Relaxed crystal structures

C6H7NBrCl (Pca21), relaxed in r2SCAN+rVV10:
{"group": "Pca2_1", "cell": {"a": 15.275, "b": 5.416, "c": 8.624}, "sites": [["C", "4a", 0.1602, 0.1668, 0], ["C", "4a", 0.1633, 0.113, 0.4356], ["C", "4a", 0.1886, 0.9743, 0.9062], ["C", "4a", 0.1917, 0.3083, 0.5269], ["C", "4a", 0.2199, 0.3343, 0.0603], ["C", "4a", 0.2229, 0.945, 0.3752], ["H", "4a", 0.0311, 0.2201, 0.9334], ["H", "4a", 0.0568, 0.3494, 0.1044], ["H", "4a", 0.0445, 0.0377, 0.0932], ["H", "4a", 0.0943, 0.0912, 0.4098], ["H", "4a", 0.1449, 0.4385, 0.5732], ["H", "4a", 0.1962, 0.4837, 0.1326], ["H", "4a", 0.2001, 0.7939, 0.3037], ["N", "4a", 0.0676, 0.1942, 0.0355], ["Br", "4a", 0.107, 0.749, 0.8202], ["Cl", "4a", 0.0292, 0.6895, 0.2222]]}

(C6H13N2)(H2AsO4)·H2O (P-1), relaxed in r2SCAN+rVV10:
{"group": "P-1", "cell": {"a": 6.801, "b": 8.844, "c": 9.202, "alpha": 91.27, "beta": 103.34, "gamma": 111.56}, "sites": [["C", "2i", 0.0234, 0.1035, 0.1607], ["C", "2i", 0.0265, 0.6415, 0.8498], ["C", "2i", 0.0653, 0.3928, 0.3224], ["C", "2i", 0.0842, 0.1229, 0.3339], ["C", "2i", 0.2573, 0.8436, 0.6634], ["C", "2i", 0.3235, 0.8897, 0.8353], ["H", "2i", 0.0061, 0.4757, 0.3711], ["H", "2i", 0.0159, 0.0061, 0.3769], ["H", "2i", 0.0371, 0.2584, 0.5054], ["H", "2i", 0.0543, 0.0258, 0.8827], ["H", "2i", 0.105, 0.4102, 0.0946], ["H", "2i", 0.1488, 0.5885, 0.8872], ["H", "2i", 0.1164, 0.7846, 0.2407], ["H", "2i", 0.1677, 0.1598, 0.1184], ["H", "2i", 0.2099, 0.8344, 0.0971], ["H", "2i", 0.2435, 0.4415, 0.356], ["H", "2i", 0.2599, 0.1778, 0.3842], ["H", "2i", 0.3101, 0.9504, 0.6035], ["H", "2i", 0.3184, 0.7536, 0.6303], ["H", "2i", 0.3866, 0.0219, 0.8636], ["H", "2i", 0.4484, 0.845, 0.8893], ["H", "2i", 0.4178, 0.7646, 0.2787], ["H", "2i", 0.4664, 0.3874, 0.1027], ["As", "2i", 0.3505, 0.3528, 0.7768], ["O", "2i", 0.0919, 0.3019, 0.6785], ["O", "2i", 0.2523, 0.8386, 0.2089], ["O", "2i", 0.3844, 0.29, 0.9455], ["O", "2i", 0.4661, 0.2742, 0.6616], ["O", "2i", 0.4825, 0.5632, 0.7877], ["N", "2i", 0.0132, 0.7662, 0.6144], ["N", "2i", 0.1323, 0.8188, 0.8974]]}

C6H6ON2S2 (P21), relaxed in r2SCAN+rVV10:
{"group": "P2_1", "cell": {"a": 9.008, "b": 4.686, "c": 10.003, "beta": 116.41}, "sites": [["C", "2a", 0.0737, 0, 0.2836], ["C", "2a", 0.1101, 0.9271, 0.4289], ["C", "2a", 0.1596, 0.8737, 0.2111], ["C", "2a", 0.2316, 0.7253, 0.5071], ["C", "2a", 0.2817, 0.6679, 0.2909], ["C", "2a", 0.3164, 0.5957, 0.4372], ["H", "2a", 0.0208, 0.6585, 0.7757], ["H", "2a", 0.0427, 0.03, 0.4824], ["H", "2a", 0.0502, 0.1238, 0.0269], ["H", "2a", 0.2049, 0.9112, 0.0277], ["H", "2a", 0.2608, 0.6709, 0.6213], ["H", "2a", 0.4111, 0.4375, 0.4958], ["O", "2a", 0.3157, 0.9185, 0.8849], ["N", "2a", 0.1185, 0.9423, 0.0652], ["N", "2a", 0.4721, 0.2363, 0.7796], ["S", "2a", 0.3322, 0.2005, 0.826], ["S", "2a", 0.3903, 0.4882, 0.207]]}

C5H9ON (P21/c), relaxed in r2SCAN+rVV10:
{"group": "P2_1/c", "cell": {"a": 6.152, "b": 11.914, "c": 7.102, "beta": 111.25}, "sites": [["C", "4e", 0.0054, 0.2132, 0.1316], ["C", "4e", 0.0452, 0.6624, 0.8729], ["C", "4e", 0.1788, 0.1047, 0.631], ["C", "4e", 0.3424, 0.0904, 0.1769], ["C", "4e", 0.3663, 0.1971, 0.6929], ["H", "4e", 0.0924, 0.6414, 0.7427], ["H", "4e", 0.1544, 0.0741, 0.4801], ["H", "4e", 0.1952, 0.6432, 1.0091], ["H", "4e", 0.2247, 0.0334, 0.7339], ["H", "4e", 0.2139, 0.0284, 0.0922], ["H", "4e", 0.4186, 0.0633, 0.3352], ["H", "4e", 0.4841, 0.1905, 0.8509], ["H", "4e", 0.4829, 0.0953, 0.1178], ["H", "4e", 0.4758, 0.1969, 0.6013], ["O", "4e", 0.1356, 0.6365, 0.3875], ["N", "4e", 0.2327, 0.1991, 0.159]]}

C5H9ON (P21/c), relaxed in r2SCAN+rVV10:
{"group": "P2_1/n", "cell": {"a": 6.201, "b": 18.949, "c": 4.459, "beta": 104.38}, "sites": [["N", "4e", 0.1661, 0.0545, 0.3171], ["O", "4e", 0.8006, 0.0619, 0.0753], ["C", "4e", 0.9674, 0.0859, 0.2643], ["C", "4e", 0.9484, 0.1547, 0.4264], ["C", "4e", 0.1488, 0.1737, 0.6882], ["C", "4e", 0.363, 0.1578, 0.5934], ["C", "4e", 0.3726, 0.0794, 0.5263], ["H", "4e", 0.1745, 0.0101, 0.1874], ["H", "4e", 0.9215, 0.1948, 0.2435], ["H", "4e", 0.7952, 0.1523, 0.5049], ["H", "4e", 0.1393, 0.2291, 0.7527], ["H", "4e", 0.147, 0.142, 0.8918], ["H", "4e", 0.3699, 0.1887, 0.3877], ["H", "4e", 0.5095, 0.1712, 0.7782], ["H", "4e", 0.5082, 0.0678, 0.4173], ["H", "4e", 0.4038, 0.0498, 0.7436]]}

CuC6O2NH4 (Fdd2), relaxed in r2SCAN+rVV10:
{"group": "Fdd2", "cell": {"a": 12.194, "b": 26.51, "c": 7.177}, "sites": [["N", "16b", 0.0821, 0.0677, 0], ["H", "16b", 0.0466, 0.111, 0.2319], ["H", "16b", 0.045, 0.1925, 0.0601], ["H", "16b", 0.1165, 0.0309, 0.7508], ["H", "16b", 0.1176, 0.1087, 0.5618], ["Cu", "16b", 0.1043, 0.009, 0.1356], ["C", "16b", 0.0622, 0.1124, 0.0836], ["C", "16b", 0.0621, 0.1575, 0.9872], ["C", "16b", 0.0838, 0.1571, 0.7964], ["C", "16b", 0.0863, 0.2052, 0.6872], ["C", "16b", 0.0999, 0.0672, 0.8147], ["C", "16b", 0.1018, 0.1108, 0.7099], ["O", "16b", 0.0508, 0.2448, 0.7581], ["O", "16b", 0.1237, 0.4508, 0.7728]]}

CuC6O2NH4 (P21/c), relaxed in r2SCAN+rVV10:
{"group": "P2_1/c", "cell": {"a": 5.552, "b": 13.402, "c": 8.002, "beta": 116.41}, "sites": [["Cu", "4e", 0.0881, 0.8176, 0.0359], ["C", "4e", 0.2076, 0.042, 0.7254], ["C", "4e", 1.0783, 0.1417, 0.662], ["C", "4e", 0.1248, 0.9828, 0.8321], ["C", "4e", 0.4083, 0.8549, 0.8443], ["C", "4e", 0.5003, 0.9088, 0.7363], ["C", "4e", 0.4024, 0.0045, 0.6774], ["O", "4e", 0.918, 0.1732, 0.7231], ["O", "4e", 0.1272, 0.1886, 0.5436], ["N", "4e", 0.2221, 0.8913, 0.8937], ["H", "4e", 0.9708, 0.0109, 0.868], ["H", "4e", 0.483, 0.7807, 0.893], ["H", "4e", 0.6468, 0.8745, 0.6989], ["H", "4e", 0.4736, 0.0505, 0.5975]]}

C4H6O5N6 (P21), relaxed in r2SCAN+rVV10:
{"group": "P2_1", "cell": {"a": 6.523, "b": 5.379, "c": 11.363, "beta": 96.71}, "sites": [["C", "2a", 0.029, 0, 0.1525], ["C", "2a", 0.0387, 0.8809, 0.7229], ["C", "2a", 0.2543, 0.7143, 0.8992], ["C", "2a", 0.3465, 0.994, 0.6125], ["H", "2a", 0.1191, 0.3637, 0.3184], ["H", "2a", 0.0695, 0.07, 0.753], ["H", "2a", 0.3055, 0.0797, 0.526], ["H", "2a", 0.3695, 0.4223, 0.0158], ["H", "2a", 0.3658, 0.1339, 0.6818], ["H", "2a", 0.4897, 0.8916, 0.6123], ["O", "2a", 0.0193, 0.4708, 0.6038], ["O", "2a", 0.2659, 0.577, 0.4991], ["O", "2a", 0.2866, 0.7163, 0.1905], ["O", "2a", 0.3455, 0.0999, 0.2461], ["O", "2a", 0.3862, 0.8768, 0.9063], ["N", "2a", 0.0765, 0.3614, 0.9264], ["N", "2a", 0.0673, 0.7176, 0.8259], ["N", "2a", 0.1554, 0.615, 0.5773], ["N", "2a", 0.185, 0.8257, 0.6407], ["N", "2a", 0.2349, 0.9332, 0.2003], ["N", "2a", 0.2515, 0.4905, 0.9564]]}

C6H6ON2S2 (P21/c), relaxed in r2SCAN+rVV10:
{"group": "P2_1/c", "cell": {"a": 5.716, "b": 4.706, "c": 28.81, "beta": 100.72}, "sites": [["C", "4e", 0.9957, 0.3485, 0.0589], ["C", "4e", 0.1788, 0.6838, 0.122], ["C", "4e", 0.1089, 0.8973, 0.1536], ["C", "4e", 0.8946, 1.0326, 0.1535], ["C", "4e", -0.0903, 1.2392, 0.1893], ["C", "4e", 0.1326, 1.2529, 0.217], ["H", "4e", 0.2075, 0.0865, 0.03], ["H", "4e", 0.3566, 0.3336, 0.0708], ["H", "4e", 0.8265, 0.6487, 0.0897], ["H", "4e", 0.7327, 0.9913, 0.1282], ["H", "4e", 0.7629, 0.3746, 0.1941], ["H", "4e", 0.1914, 0.3893, 0.247], ["O", "4e", 0.387, 0.6081, 0.1246], ["N", "4e", -0.0077, 0.5742, 0.0895], ["N", "4e", 0.2032, 0.2366, 0.0555], ["S", "4e", 0.732, 0.2299, 0.0295], ["S", "4e", 0.3255, 1.0204, 0.1989]]}
